Relaxed point defects in InSiSe3 (R-3)

Each is one defect in a periodic cell, named by the atoms that it adds and removes. Nearby atoms may have rearranged, and its site needn't be the most stable one. Unless it was free, the lattice is the bulk crystal's, which may come from another functional.

One interstitial Se atom (In10Se31Si10, charge +3, atomic moments summing to 0.7 μB), relaxed in r2SCAN+rVV10:
51
Lattice="0 -7.529 -6.7794 9.7805 -5.6468 0 -3.2602 -9.4113 6.7794" pbc="T T T"
Si -0.045 -7.562 -5.596
Se 2.051 -11.325 -5.175
Se 8.753 -15.144 -4.965
Se 5.461 -13.11 -4.97
Se 8.644 -11.289 -5.002
Se 5.382 -9.432 -5.033
Se 2.215 -7.563 -5.04
Se 3.282 -9.42 -3.394
Se 1.219 -13.17 -1.852
Se 7.598 -16.94 -1.806
Se 7.667 -13.182 -1.799
Se 4.317 -11.258 -1.755
Se 1.152 -9.393 -1.756
Se 7.555 -9.324 -1.83
Se 1.065 -5.712 -1.825
Se 4.335 -15.024 -1.712
Se 4.477 -7.495 -1.614
Si 0.02 -11.352 -1.213
Si 6.579 -11.262 -1.203
Si 3.242 -16.947 -1.089
Si 3.238 -5.621 -1.149
In -0.074 -3.756 -0.195
In 0.055 -14.957 -0.145
In 6.507 -18.814 0.016
In 6.544 -15.069 -0.034
In 3.207 -13.288 0.146
In -0.038 -7.4 0.101
In 3.281 -9.376 0.185
In 6.601 -7.537 0.182
Si 0.025 -11.29 1.082
Si 6.491 -11.277 1.099
Si 3.287 -5.671 1.136
Si 3.257 -16.883 1.206
Se -1.07 -13.211 1.705
Se 5.449 -13.201 1.738
Se -1.082 -9.394 1.728
Se -1.095 -5.55 1.743
Se 5.459 -16.941 1.795
Se 2.202 -11.321 1.779
Se 5.426 -9.404 1.847
Se 2.138 -7.52 1.817
Se 2.05 -15.072 1.852
Se -2.16 -11.302 4.916
Se 4.36 -15.156 5.016
Se 1.126 -13.18 4.954
Se 4.35 -11.31 5.037
Se 1.068 -9.384 4.992
Se -2.181 -7.505 5.027
Si 6.555 -15.076 5.662
In -0.021 -11.324 6.586
In 3.308 -13.308 6.658

One interstitial Se atom (In10Se31Si10, charge -1, atomic moments summing to 0.7 μB), loosely relaxed in r2SCAN+rVV10:
51
Lattice="0 -7.529 -6.7794 9.7805 -5.6468 0 -3.2602 -9.4113 6.7794" pbc="T T T"
Si -0.01 -7.557 -5.797
Se 8.669 -15.077 -5.207
Se 8.698 -11.308 -5.108
Se 1.973 -11.137 -5.129
Se 2.176 -7.495 -5.109
Se 5.405 -9.475 -5.036
Se 4.648 -12.477 -3.63
Se 7.65 -9.586 -2.002
Se 4.101 -7.534 -1.836
Se 1.054 -5.64 -1.753
Se 7.595 -16.915 -1.698
Se 7.536 -13.197 -1.724
Se 1.134 -13.126 -1.701
Se 1.093 -9.357 -1.664
Se 4.349 -15.033 -1.637
Se 4.179 -11.064 -1.418
Si 3.251 -16.934 -1.081
Si 6.461 -11.299 -1.066
Si 0.009 -11.242 -1.05
Si 3.227 -5.601 -0.996
In 6.579 -7.603 -0.689
In -0.009 -3.716 -0.126
In 6.547 -18.833 0.003
In -0.005 -15.022 -0.01
In -0.027 -7.501 0.024
In 6.503 -15.061 0.086
In 3.217 -13.154 0.167
In 3.307 -9.224 0.372
Se 5.781 -5.961 1.145
Si 3.238 -16.974 1.18
Si -0.006 -11.271 1.231
Si 6.524 -11.214 1.211
Si 3.298 -5.49 1.334
Se -1.052 -5.604 1.749
Se 5.44 -16.989 1.798
Se 2.115 -15.086 1.835
Se -1.1 -13.191 1.797
Se 5.445 -13.149 1.816
Se -1.122 -9.37 1.836
Se 2.154 -11.286 1.941
Se 5.576 -9.291 1.882
Se 2.1 -7.397 1.881
Se 4.427 -14.925 4.686
Se -2.126 -11.265 4.863
Se 1.036 -13.145 4.99
Se 4.384 -11.254 4.988
Se 1.076 -9.373 5.022
Se -2.114 -7.443 4.958
Si 6.557 -15.018 5.48
In 3.293 -13.169 6.63
In -0.016 -11.281 6.743

One interstitial Se atom (In10Se31Si10, charge -3, atomic moments summing to 0.7 μB), loosely relaxed in r2SCAN+rVV10:
51
Lattice="0 -7.529 -6.7794 9.7805 -5.6468 0 -3.2602 -9.4113 6.7794" pbc="T T T"
Si -0.02 -7.591 -5.763
Se 8.712 -11.329 -5.073
Se 2.015 -11.181 -5.141
Se 2.181 -7.455 -5.144
Se 8.771 -15.084 -5.024
Se 5.42 -9.509 -4.991
Se 4.612 -12.495 -3.664
Se 3.942 -7.469 -2.054
Se 7.699 -9.544 -1.975
Se 1.055 -13.103 -1.787
Se 7.573 -16.904 -1.673
Se 4.343 -15.095 -1.727
Se 7.493 -13.102 -1.716
Se 1.045 -9.346 -1.686
Se 1.013 -5.592 -1.739
Se 4.193 -10.847 -1.456
In 6.407 -7.45 -1.174
Si 3.27 -16.956 -1.078
Si -0.008 -11.228 -1.056
Si 6.426 -11.201 -1.017
Si 3.203 -5.588 -1.03
In 6.507 -18.824 0.011
In 0.061 -14.996 -0.02
In -0.024 -7.512 0
In 6.518 -3.895 -0.033
In -0.032 -3.666 -0.036
In 3.258 -1.887 0.002
In 6.451 -15.023 0.061
In 3.228 -13.09 0.099
In 3.487 -9.292 0.58
Se 5.846 -6.274 1
Si 3.215 -16.999 1.182
Si -0.007 -11.254 1.226
Si 6.56 -11.199 1.269
Si 3.41 -5.545 1.303
Se 5.414 -17.003 1.803
Se 2.137 -15.115 1.845
Se -1.095 -13.194 1.783
Se 5.496 -13.133 1.823
Se -1.148 -9.37 1.822
Se 2.113 -7.412 1.828
Se -1.004 -5.612 1.772
Se 2.103 -11.271 2.028
Se 5.625 -9.405 2.196
Se 4.504 -14.833 4.559
Se -2.132 -11.268 4.883
Se 1.049 -13.138 5.002
Se 1.087 -9.388 5.037
Se -2.115 -7.445 4.999
Se 4.319 -11.344 5.066
Si 6.559 -15.029 5.508

In in place of one Si atom (In11Se30Si9, charge +1), loosely relaxed in r2SCAN+rVV10:
50
Lattice="0 -7.529 -6.7794 9.7805 -5.6468 0 -3.2602 -9.4113 6.7794" pbc="T T T"
In 6.487 -11.211 -6.703
In 3.348 -9.416 -6.728
In -0.002 -7.507 -5.066
Se 8.569 -15.338 -4.965
Se 5.461 -13.151 -4.989
Se 2.145 -11.276 -5.019
Se 2.487 -7.551 -4.984
Se 8.516 -11.018 -4.933
Se 5.459 -9.358 -4.934
Se 7.556 -16.972 -1.768
Se 4.35 -15.043 -1.79
Se 1.1 -13.213 -1.786
Se 7.636 -13.166 -1.799
Se 4.322 -11.281 -1.783
Se 1.072 -9.413 -1.783
Se 1.074 -5.648 -1.751
Se 7.612 -9.364 -1.707
Se 4.41 -7.534 -1.728
Si -0.022 -11.327 -1.155
Si 3.264 -16.933 -1.116
Si 6.516 -11.285 -1.136
Si 3.277 -5.647 -1.125
In 6.524 -15.032 -0.05
In 3.283 -13.161 -0.027
In 3.23 -9.427 -0.012
In -0.003 -7.572 0.007
In 6.475 -18.721 0.11
In 0.123 -15.043 0.091
In -0.048 -3.863 0.066
In 6.448 -7.633 0.155
Si -0.012 -11.307 1.127
Si 6.51 -11.32 1.149
Si 3.288 -16.881 1.17
Si 3.26 -5.651 1.156
Se 5.426 -13.215 1.744
Se 2.179 -11.305 1.75
Se 5.477 -16.821 1.805
Se 2.246 -14.965 1.825
Se -1.111 -13.206 1.781
Se 5.323 -9.487 1.829
Se -1.113 -9.419 1.765
Se 2.165 -7.556 1.77
Se -1.082 -5.75 1.806
Se 1.111 -13.149 5.032
Se 1.063 -9.41 5.039
Se 4.335 -15.067 5.143
Se -2.147 -11.317 5.069
Se 4.373 -11.311 5.052
Se -2.16 -7.52 5.142
Si 6.531 -15.071 5.283

In in place of one Si atom (In11Se30Si9, charge -1), loosely relaxed in r2SCAN+rVV10:
50
Lattice="0 -7.529 -6.7794 9.7805 -5.6468 0 -3.2602 -9.4113 6.7794" pbc="T T T"
In 6.556 -11.273 -6.739
In 3.257 -9.383 -6.748
In 0.01 -7.516 -5.285
Se 5.447 -13.166 -4.955
Se 2.151 -11.294 -4.966
Se 5.447 -9.392 -5.016
Se 8.547 -15.346 -4.88
Se 8.517 -11.016 -4.885
Se 2.513 -7.53 -4.923
Se 4.358 -15.04 -1.806
Se 1.097 -13.2 -1.774
Se 7.624 -13.172 -1.792
Se 4.322 -11.29 -1.777
Se 1.082 -9.409 -1.754
Se 7.562 -16.973 -1.737
Se 7.595 -9.369 -1.734
Se 4.399 -7.532 -1.704
Se 1.07 -5.636 -1.723
Si 3.266 -16.943 -1.161
Si -0.017 -11.319 -1.135
Si 6.518 -11.279 -1.139
Si 3.269 -5.646 -1.09
In 0 -15.085 0.028
In 6.515 -15.047 -0.035
In 3.276 -13.186 -0.029
In 3.261 -9.413 0
In -0.007 -7.545 0.005
In 6.501 -18.845 0.07
In 6.539 -7.537 0.111
In -0.023 -3.743 0.056
Si 3.279 -16.909 1.119
Si 0 -11.305 1.145
Si 6.511 -11.319 1.141
Si 3.261 -5.649 1.187
Se 2.198 -11.297 1.749
Se 5.472 -16.861 1.755
Se 2.218 -14.993 1.755
Se -1.078 -13.197 1.793
Se 5.423 -13.212 1.757
Se 5.36 -9.463 1.798
Se -1.109 -9.414 1.766
Se 2.156 -7.562 1.774
Se -1.075 -5.724 1.767
Se 4.382 -11.295 4.992
Se 1.076 -9.397 4.99
Se 4.319 -15.064 5.088
Se 1.099 -13.151 5.072
Se -2.154 -11.306 5.058
Se -2.177 -7.519 5.067
Si 6.516 -15.066 5.773

In in place of one Se atom (In11Se29Si10, charge +1), relaxed in r2SCAN+rVV10:
50
Lattice="0 -7.529 -6.7794 9.7805 -5.6468 0 -3.2602 -9.4113 6.7794" pbc="T T T"
In 3.509 -9.429 -6.433
Si 0.016 -7.584 -5.893
Se 8.771 -11.355 -5.066
Se 2.174 -7.528 -5.118
Se 8.654 -15.028 -5.028
Se 5.429 -13.173 -4.947
Se 2.148 -11.264 -4.897
Se 5.62 -9.457 -4.854
Se 1.159 -13.135 -1.865
Se 7.596 -16.905 -1.788
Se 4.331 -15.047 -1.767
Se 7.637 -13.16 -1.757
Se 4.359 -11.25 -1.752
Se 1.112 -9.336 -1.76
Se 4.288 -7.464 -1.778
Se 7.684 -9.348 -1.654
Se 0.987 -5.47 -1.657
Si 0.018 -11.271 -1.197
Si 3.269 -16.962 -1.119
Si 6.542 -11.267 -1.095
Si 3.205 -5.581 -1.079
In -0.013 -15.073 -0.209
In 6.519 -18.872 -0.078
In 3.329 -20.714 0.023
In 6.529 -15.045 -0.027
In 3.248 -13.201 -0.004
In 3.27 -9.394 0.008
In -0.022 -7.556 0.023
In 6.463 -7.471 -0.006
In -0.14 -3.929 0.363
Si 0.056 -11.328 1.077
Si 3.294 -16.915 1.17
Si 6.467 -11.307 1.188
Si 3.245 -5.636 1.21
Se -0.999 -13.284 1.641
Se 5.521 -16.952 1.717
Se 2.229 -11.308 1.746
Se 2.115 -15.062 1.752
Se 5.396 -13.236 1.759
Se -1.093 -9.503 1.821
Se 5.404 -9.383 1.798
Se 2.125 -7.541 1.779
Se -1.141 -5.797 1.926
In -1.857 -11.726 4.074
Se -2.243 -7.515 4.936
Se 4.195 -14.998 5.011
Se 4.348 -11.306 4.983
Se 1.054 -9.495 5.037
Se 0.951 -13.027 5.099
Si 6.475 -15.191 5.367

In in place of one Se atom (In11Se29Si10, charge +3), relaxed in r2SCAN+rVV10:
50
Lattice="0 -7.529 -6.7794 9.7805 -5.6468 0 -3.2602 -9.4113 6.7794" pbc="T T T"
In 3.55 -9.471 -6.476
Si 0.082 -7.663 -5.859
Se 8.82 -11.387 -5.157
Se 2.235 -7.521 -5.127
Se 8.646 -15.031 -5.008
Se 5.458 -13.124 -5.021
Se 2.181 -11.235 -4.876
Se 5.627 -9.471 -4.84
Se 4.344 -15.031 -1.75
Se 1.102 -13.15 -1.754
Se 7.735 -13.115 -1.757
Se 4.362 -11.247 -1.754
Se 4.266 -7.443 -1.799
Se 7.597 -16.938 -1.739
Se 1.088 -9.321 -1.7
Se 1.012 -5.201 -1.721
Se 7.695 -9.324 -1.614
Si 3.309 -16.958 -1.092
Si 0.003 -11.256 -1.081
Si 6.549 -11.276 -1.098
Si 3.237 -5.51 -1.136
In 0.079 -15.179 -0.187
In 6.578 -18.896 -0.096
In 6.547 -14.979 -0.073
In 3.342 -20.699 -0.021
In 3.256 -13.157 0.016
In 3.274 -9.379 0.019
In 6.43 -7.468 -0.01
In -0.061 -7.607 0.153
In -0.113 -3.934 0.453
Si 3.242 -16.911 1.208
Si 0.044 -11.254 1.201
Si 6.469 -11.285 1.191
Si 3.244 -5.593 1.159
Se 5.495 -16.948 1.687
Se 2.082 -15.033 1.778
Se 5.399 -13.223 1.753
Se 2.239 -11.276 1.796
Se 5.405 -9.362 1.807
Se 2.142 -7.497 1.776
Se -1.124 -13.11 1.896
Se -1.149 -9.435 1.87
Se -1.148 -5.785 1.968
In -2.642 -11.868 3.916
Se 4.275 -15.065 4.924
Se -2.118 -7.622 4.886
Se 4.403 -11.315 5.006
Se 1.11 -9.534 5.013
Se 1.074 -13.018 5.059
Si 6.503 -15.189 5.385

In in place of one Se atom (In11Se29Si10, charge -1), loosely relaxed in r2SCAN+rVV10:
50
Lattice="0 -7.529 -6.7794 9.7805 -5.6468 0 -3.2602 -9.4113 6.7794" pbc="T T T"
In 6.474 -11.285 -6.695
In 3.015 -9.635 -6.515
Si -0.041 -7.507 -5.866
Se 8.695 -11.274 -5.057
Se 2.106 -7.497 -5.052
Se 8.676 -14.978 -4.99
Se 5.369 -9.426 -4.975
Se 5.504 -13.27 -4.937
Se 2.257 -11.496 -4.569
Se 7.591 -16.901 -1.793
Se 4.3 -15.058 -1.788
Se 1.122 -13.186 -1.799
Se 7.683 -13.166 -1.779
Se 4.412 -11.287 -1.757
Se 1.12 -9.39 -1.752
Se 7.73 -9.337 -1.754
Se 4.371 -7.55 -1.745
Se 1.113 -5.636 -1.725
Si 3.163 -16.962 -1.172
Si 0.011 -11.294 -1.173
Si 6.622 -11.242 -1.144
Si 3.274 -5.681 -1.024
In 6.463 -18.835 -0.062
In -0.061 -15.096 -0.108
In 6.519 -15.037 -0.061
In 3.265 -13.208 -0.011
In 3.305 -9.438 -0.012
In 0.031 -7.482 0.036
In 6.571 -7.533 -0.01
In 0.259 -3.589 0.133
Si 3.186 -16.945 1.109
Si 0.027 -11.319 1.102
Si 6.595 -11.279 1.132
Si 3.304 -5.733 1.271
Se 5.412 -16.939 1.685
Se -1.069 -13.226 1.705
Se 5.477 -13.196 1.725
Se 2.118 -15.049 1.751
Se 2.217 -11.335 1.75
Se -1.107 -9.445 1.768
Se 5.445 -9.423 1.775
Se 2.186 -7.66 1.785
Se -0.995 -5.6 1.772
In -1.813 -11.543 4.25
Se 4.155 -14.947 5.048
Se 4.291 -11.293 4.978
Se 0.957 -9.455 4.997
Se -2.267 -7.44 4.964
Se 1.025 -13.152 5.123
Si 6.433 -15.11 5.365

In in place of one Se atom (In11Se29Si10, charge -3), loosely relaxed in r2SCAN+rVV10:
50
Lattice="0 -7.529 -6.7794 9.7805 -5.6468 0 -3.2602 -9.4113 6.7794" pbc="T T T"
Si -0.015 -7.478 -5.722
Se 8.622 -11.232 -5.06
Se 5.356 -9.395 -5.071
Se 5.461 -13.225 -4.976
Se 8.632 -14.917 -4.869
Se 2.114 -7.347 -4.887
Se 2.191 -11.424 -4.697
Se 7.615 -16.919 -1.76
Se 4.414 -15.028 -1.786
Se 1.107 -13.218 -1.792
Se 7.554 -9.399 -1.81
Se 1.106 -5.829 -1.763
Se 7.658 -13.16 -1.748
Se 4.312 -11.344 -1.739
Se 1.093 -9.419 -1.743
Se 4.408 -7.591 -1.706
Si 3.251 -16.925 -1.226
Si 0.031 -11.324 -1.146
Si 6.52 -11.265 -1.139
Si 3.261 -5.705 -1.078
In -0.038 -15.138 -0.066
In 6.493 -18.871 -0.033
In 6.558 -15.034 -0.03
In 3.26 -13.233 -0.015
In 3.284 -9.414 -0.013
In 6.608 -7.538 0.034
In 6.421 -3.762 0.002
In 0.159 -3.536 -0.004
In 2.966 -1.876 0.046
In 0.034 -7.474 0.072
Si 3.236 -16.96 1.051
Si 0.026 -11.326 1.131
Si 6.559 -11.285 1.138
Si 3.26 -5.656 1.215
Se 5.443 -16.94 1.676
Se 2.187 -15.071 1.747
Se -1.037 -13.236 1.739
Se 5.467 -13.203 1.758
Se 2.221 -11.329 1.754
Se -1.095 -9.444 1.801
Se 5.422 -9.429 1.798
Se 2.201 -7.614 1.788
Se -1.04 -5.572 1.761
In -1.919 -11.625 4.394
Se 1.104 -9.356 4.901
Se 1.104 -13.292 4.969
Se 4.344 -11.295 4.952
Se -2.226 -7.48 5.015
Se 4.264 -15.007 5.084
Si 6.539 -15.172 5.51

In in place of one Se atom (In11Se29Si10, charge +2, atomic moments summing to 0.6 μB), relaxed in r2SCAN+rVV10:
50
Lattice="0 -7.529 -6.7794 9.7805 -5.6468 0 -3.2602 -9.4113 6.7794" pbc="T T T"
In 3.516 -9.444 -6.47
Si 0.058 -7.609 -5.854
Se 8.792 -11.354 -5.115
Se 2.211 -7.527 -5.101
Se 8.663 -15.026 -5.017
Se 5.463 -13.129 -4.99
Se 2.173 -11.249 -4.876
Se 5.616 -9.455 -4.854
Se 7.597 -16.905 -1.776
Se 4.335 -15.034 -1.759
Se 1.132 -13.143 -1.795
Se 7.686 -13.134 -1.761
Se 4.304 -7.456 -1.769
Se 4.369 -11.234 -1.746
Se 1.111 -9.332 -1.729
Se 7.709 -9.336 -1.619
Se 0.994 -5.44 -1.644
Si 3.272 -16.946 -1.107
Si 0.011 -11.26 -1.144
Si 6.554 -11.271 -1.089
Si 3.22 -5.565 -1.084
In 6.55 -18.863 -0.099
In 0.039 -15.091 -0.132
In 6.55 -14.994 -0.062
In 3.324 -20.688 -0.011
In 3.263 -13.167 0.005
In 3.278 -9.382 0.026
In 6.463 -7.47 0.006
In -0.008 -7.568 0.074
In -0.109 -3.946 0.422
Si 0.051 -11.29 1.135
Si 3.264 -16.906 1.187
Si 6.473 -11.293 1.195
Si 3.256 -5.618 1.205
Se 5.509 -16.933 1.68
Se -1.056 -13.209 1.738
Se 2.116 -15.037 1.784
Se 5.401 -13.225 1.757
Se 2.235 -11.292 1.774
Se -1.119 -9.466 1.834
Se 5.411 -9.37 1.813
Se 2.153 -7.524 1.805
Se -1.141 -5.801 1.95
In -2.464 -11.837 3.969
Se -2.155 -7.527 4.922
Se 4.233 -15.017 4.97
Se 4.362 -11.3 4.996
Se 1.059 -9.494 5.05
Se 0.967 -13.027 5.076
Si 6.486 -15.112 5.401

In in place of one Se atom (In11Se29Si10, charge -2, atomic moments summing to 0.6 μB), loosely relaxed in r2SCAN+rVV10:
50
Lattice="0 -7.529 -6.7794 9.7805 -5.6468 0 -3.2602 -9.4113 6.7794" pbc="T T T"
In 6.448 -11.29 -6.73
In 2.997 -9.522 -6.584
Si -0.035 -7.492 -5.795
Se 8.653 -11.249 -5.058
Se 5.481 -13.251 -4.954
Se 5.374 -9.41 -5.01
Se 2.096 -7.413 -4.954
Se 8.653 -14.953 -4.935
Se 2.224 -11.464 -4.629
Se 7.602 -16.911 -1.782
Se 4.35 -15.043 -1.787
Se 1.105 -13.206 -1.796
Se 7.668 -13.168 -1.772
Se 4.363 -11.312 -1.756
Se 1.107 -9.404 -1.755
Se 7.65 -9.371 -1.775
Se 4.388 -7.577 -1.725
Se 1.114 -5.734 -1.75
Si 3.201 -16.945 -1.199
Si 0.019 -11.308 -1.164
Si 6.572 -11.258 -1.146
Si 3.273 -5.692 -1.053
In -0.057 -15.118 -0.08
In 6.535 -15.037 -0.053
In 6.472 -18.851 -0.05
In 3.259 -13.214 -0.02
In 3.293 -9.429 -0.015
In 0.032 -7.483 0.043
In 6.588 -7.534 0.009
In 0.209 -3.574 0.064
Si 3.21 -16.948 1.082
Si 0.024 -11.323 1.112
Si 6.579 -11.282 1.13
Si 3.282 -5.699 1.242
Se 5.427 -16.937 1.679
Se 2.153 -15.053 1.747
Se -1.059 -13.226 1.724
Se 5.47 -13.197 1.733
Se 2.216 -11.331 1.749
Se -1.101 -9.442 1.774
Se 5.434 -9.426 1.781
Se 2.191 -7.64 1.781
Se -1.016 -5.59 1.763
In -1.807 -11.568 4.359
Se 1.074 -13.225 5.049
Se 4.313 -11.294 4.964
Se 1.023 -9.408 4.955
Se -2.25 -7.456 4.987
Se 4.214 -14.974 5.065
Si 6.487 -15.139 5.435

Si in place of one In atom (In9Se30Si11, charge +1), relaxed in r2SCAN+rVV10:
50
Lattice="0 -7.529 -6.7794 9.7805 -5.6468 0 -3.2602 -9.4113 6.7794" pbc="T T T"
Si 0.002 -7.527 -5.633
Se 8.681 -15.086 -5.005
Se 5.404 -13.223 -4.982
Se 2.14 -11.26 -4.993
Se 8.651 -11.294 -4.996
Se 5.435 -9.428 -5.024
Se 2.198 -7.503 -5.008
Se 7.569 -16.943 -1.784
Se 4.342 -15.034 -1.803
Se 1.114 -13.111 -1.81
Se 4.373 -11.324 -1.79
Se 7.633 -9.383 -1.764
Se 4.372 -7.565 -1.767
Se 7.821 -13.186 -1.655
Se 1.005 -9.229 -1.656
Se 0.974 -5.812 -1.634
Si 3.257 -16.948 -1.161
Si -0.025 -11.248 -1.152
Si 6.568 -11.293 -1.147
Si 3.237 -5.693 -1.12
In 0.006 -18.797 0.006
In 6.501 -18.847 -0.003
In 6.496 -15.076 -0.034
In -0.002 -15.03 -0.019
In 3.254 -13.194 -0.018
In 3.299 -9.43 -0.007
Si 0.014 -7.536 -0.003
In 6.526 -7.526 0.01
In 6.494 -3.777 -0.002
In 0.009 -3.733 -0.003
Si 3.269 -16.932 1.122
Si 0.026 -11.255 1.12
Si 6.54 -11.342 1.126
Si 3.213 -5.64 1.153
Se -1.008 -9.242 1.628
Se 1.98 -7.546 1.644
Se -0.972 -5.82 1.625
Se 5.424 -13.223 1.744
Se 2.222 -11.289 1.745
Se 5.475 -16.943 1.751
Se 2.149 -15.042 1.758
Se -1.098 -13.136 1.769
Se 5.47 -9.433 1.789
Se 4.311 -15.061 5.018
Se 1.028 -13.19 5.005
Se -2.138 -11.306 4.995
Se 4.347 -11.324 4.994
Se 1.056 -9.392 4.997
Se -2.17 -7.515 5.011
Si 6.512 -15.068 5.643

Si in place of one In atom (In9Se30Si11, charge -1), relaxed in r2SCAN+rVV10:
50
Lattice="0 -7.529 -6.7794 9.7805 -5.6468 0 -3.2602 -9.4113 6.7794" pbc="T T T"
Si 0.006 -7.538 -5.633
Se 8.699 -15.091 -5.013
Se 5.463 -13.178 -5
Se 2.177 -11.283 -5.008
Se 8.68 -11.287 -5.002
Se 5.441 -9.421 -5.014
Se 2.206 -7.529 -5.013
Se 7.576 -16.948 -1.77
Se 4.361 -15.044 -1.776
Se 1.099 -13.194 -1.79
Se 7.615 -13.169 -1.823
Se 4.304 -11.268 -1.765
Se 1.063 -9.39 -1.812
Se 7.605 -9.388 -1.762
Se 4.385 -7.523 -1.787
Se 1.074 -5.662 -1.779
Si 0.003 -11.282 -1.16
Si 3.265 -16.942 -1.147
Si 6.51 -11.299 -1.149
Si 3.25 -5.651 -1.141
In 6.529 -18.821 0.005
In 0.01 -15.055 -0.014
In 6.593 -15.005 -0.031
In 3.266 -13.168 -0.023
In 3.177 -9.358 -0.026
In 6.511 -7.553 0.025
Si -0.001 -7.52 -0.015
In 0 -3.84 0.007
In 6.522 -3.775 0.004
In 3.259 -1.901 0.006
Si 3.281 -16.935 1.133
Si -0.012 -11.28 1.118
Si 6.523 -11.278 1.129
Si 3.257 -5.665 1.138
Se -1.083 -13.204 1.747
Se 5.421 -13.188 1.742
Se 2.186 -11.301 1.743
Se 5.475 -16.926 1.752
Se 2.164 -15.047 1.766
Se -1.11 -9.41 1.78
Se 5.372 -9.402 1.758
Se 2.126 -7.523 1.765
Se -1.08 -5.644 1.786
Se 4.326 -15.072 5.02
Se 1.106 -13.159 5.019
Se -2.155 -11.331 5.018
Se 4.374 -11.31 5.005
Se 1.064 -9.421 5.008
Se -2.168 -7.534 5.012
Si 6.521 -15.082 5.646

Si in place of one Se atom (In10Se29Si11, charge +2), relaxed in r2SCAN+rVV10:
50
Lattice="0 -7.529 -6.7794 9.7805 -5.6468 0 -3.2602 -9.4113 6.7794" pbc="T T T"
In 3.534 -9.494 -6.503
Si 0.058 -7.658 -6.103
Se 8.687 -15.058 -5.177
Se 8.798 -11.468 -5.178
Se 2.17 -7.598 -5.228
Se 5.456 -13.191 -5.017
Se 2.157 -11.294 -4.932
Se 5.609 -9.516 -4.824
Se 7.655 -13.17 -1.773
Se 4.282 -7.51 -1.788
Se 1.05 -5.433 -1.782
Se 4.327 -15.016 -1.693
Se 1.125 -13.112 -1.731
Se 4.341 -11.28 -1.704
Se 7.687 -9.385 -1.71
Se 7.613 -16.876 -1.625
Se 1.114 -9.396 -1.648
Si 6.538 -11.278 -1.105
Si 3.247 -5.586 -1.12
Si 3.32 -16.942 -0.997
Si 0.007 -11.272 -0.951
In 0.106 -7.367 -0.183
In 0.032 -15.097 -0.141
In 6.469 -7.5 -0.082
In 3.326 -20.708 -0.019
In 6.611 -18.903 0.013
In 6.508 -14.951 -0.035
In 3.235 -13.2 0.092
In 3.3 -9.43 0.09
In -0.081 -3.945 0.252
Si 6.519 -11.306 1.184
Si 3.252 -5.656 1.17
Si 3.263 -16.938 1.302
Si 0.066 -11.437 1.337
Se 5.563 -16.903 1.774
Se -1.003 -13.401 1.775
Se 5.455 -13.228 1.799
Se 5.465 -9.387 1.824
Se 2.102 -7.556 1.76
Se -1.064 -5.847 1.844
Se 2.102 -15.081 1.853
Se 2.28 -11.349 1.88
Se -1.146 -9.731 2.308
Si -2.497 -11.162 3.699
Se 4.144 -14.964 4.907
Se -2.153 -7.393 4.897
Si 6.438 -15.011 5.13
Se 1.001 -13.041 5.064
Se 4.424 -11.267 5.086
Se 1.141 -9.49 5.086

Si in place of one Se atom (In10Se29Si11, charge +4), loosely relaxed in r2SCAN+rVV10:
50
Lattice="0 -7.529 -6.7794 9.7805 -5.6468 0 -3.2602 -9.4113 6.7794" pbc="T T T"
In 3.558 -9.571 -6.417
Si 0.117 -7.72 -6.077
Se 8.88 -11.451 -5.246
Se 2.221 -7.512 -5.224
Se 8.728 -15.063 -5.13
Se 5.502 -13.214 -4.971
Se 2.162 -11.303 -4.871
Se 5.647 -9.482 -4.783
Se 7.697 -13.124 -1.855
Se 4.181 -15.028 -1.803
Se 4.299 -7.556 -1.751
Se 4.326 -11.283 -1.69
Se 7.722 -9.376 -1.7
Se 1.093 -5.466 -1.727
Se 7.594 -16.962 -1.585
Se 1.036 -13.138 -1.621
Se 1.067 -9.458 -1.565
Si 6.547 -11.271 -1.125
Si 3.285 -5.642 -1.052
Si 3.281 -16.985 -1.045
Si -0.047 -11.302 -0.797
In 0.065 -15.284 -0.308
In 6.39 -14.873 -0.312
In 6.474 -18.963 -0.152
In 0.092 -7.381 -0.141
In 6.481 -7.56 -0.041
In 6.574 -3.853 0.012
In 3.219 -13.158 0.086
In 3.32 -9.41 0.127
In -0.061 -3.956 0.27
Si 6.536 -11.31 1.166
Si 3.277 -5.669 1.236
Si 3.137 -16.877 1.266
Si 0.084 -11.244 1.503
Se 5.487 -16.844 1.591
Se 5.476 -13.274 1.714
Se 1.985 -15.01 1.802
Se 2.12 -7.562 1.808
Se 5.484 -9.414 1.862
Se -1.06 -5.813 1.858
Se 2.3 -11.325 1.951
Se -1.051 -9.324 2.135
Se -1.326 -12.731 2.585
Si -2.525 -10.791 3.157
Se -2.154 -7.507 4.829
Se 4.203 -15.061 4.866
Se 4.349 -11.337 5.028
Se 1.108 -9.655 5.026
Si 6.457 -15.13 5.135
Se 1.101 -13.13 5.149
